Relaxed crystal structures

BaSi8 (P-3m1), relaxed in r2SCAN:
{"group": "P-3m1", "cell": {"a": 3.908, "c": 15.021}, "sites": [["Ba", "1a", 0, 0, 0], ["Si", "2d", "1/3", "2/3", 0.1606], ["Si", "2d", "2/3", "1/3", 0.214], ["Si", "2d", "2/3", "1/3", 0.3712], ["Si", "2c", 0, 0, 0.4213]]}

BaSi4 (R-3m), relaxed in r2SCAN:
{"group": "R-3m", "cell": {"a": 3.952, "c": 26.238}, "sites": [["Ba", "3a", 0, 0, 0], ["Si", "6c", 0, 0, 0.2414], ["Si", "6c", 0, 0, 0.4548]]}

BaSi8 (R-3m), relaxed in r2SCAN:
{"group": "R-3m", "cell": {"a": 3.886, "c": 46.229}, "sites": [["Ba", "3a", 0, 0, 0], ["Si", "6c", 0, 0, 0.2781], ["Si", "6c", 0, 0, 0.0737], ["Si", "6c", 0, 0, 0.1246], ["Si", "6c", 0, 0, 0.4744]]}

BaSi2 (R-3m), relaxed in r2SCAN:
{"group": "R-3m", "cell": {"a": 3.995, "c": 17.898}, "sites": [["Ba", "3a", 0, 0, 0], ["Si", "6c", 0, 0, 0.1919]]}

BaSi2 (R3m), relaxed in r2SCAN:
{"group": "R3m", "cell": {"a": 3.995, "c": 17.088}, "sites": [["Ba", "3a", 0, 0, 0], ["Si", "3a", 0, 0, 0.8007], ["Si", "3a", 0, 0, 0.515]]}

BaSi3 (I4/mmm), relaxed in r2SCAN:
{"group": "I4/mmm", "cell": {"a": 7.438, "c": 12.913}, "sites": [["Ba", "4e", 0, 0, 0.1842], ["Ba", "4d", 0, 0.5, 0.25], ["Si", "8i", 0.3422, 0, 0], ["Si", "16m", 0.3098, 0.3098, 0.0904]]}
